Relaxed crystal structures

CuGeAsSe (Pmn21), relaxed in HSE06:
{"group": "Pmn2_1", "cell": {"a": 3.914, "b": 6.886, "c": 6.512}, "sites": [["Ge", "2a", 0, 0.087, 0], ["As", "2a", 0, 0.105, 0.3829], ["Cu", "2a", 0, 0.4244, 0.5249], ["Se", "2a", 0, 0.4123, 0.8941]]}

HgGa4As4Se (R3m), relaxed in HSE06:
{"group": "R3m", "cell": {"a": 4.058, "c": 50.536}, "sites": [["Hg", "3a", 0, 0, 0], ["Ga", "3a", 0, 0, 0.1954], ["Ga", "3a", 0, 0, 0.3993], ["Ga", "3a", 0, 0, 0.5931], ["Ga", "3a", 0, 0, 0.7974], ["As", "3a", 0, 0, 0.0504], ["As", "3a", 0, 0, 0.2442], ["As", "3a", 0, 0, 0.4482], ["As", "3a", 0, 0, 0.8462], ["Se", "3a", 0, 0, 0.641]]}

CdGa4As4Se (R3m), relaxed in HSE06:
{"group": "R3m", "cell": {"a": 4.055, "c": 50.513}, "sites": [["Cd", "3a", 0, 0, 0], ["Ga", "3a", 0, 0, 0.1966], ["Ga", "3a", 0, 0, 0.4004], ["Ga", "3a", 0, 0, 0.5944], ["Ga", "3a", 0, 0, 0.7985], ["As", "3a", 0, 0, 0.0513], ["As", "3a", 0, 0, 0.2456], ["As", "3a", 0, 0, 0.4494], ["As", "3a", 0, 0, 0.8475], ["Se", "3a", 0, 0, 0.6425]]}
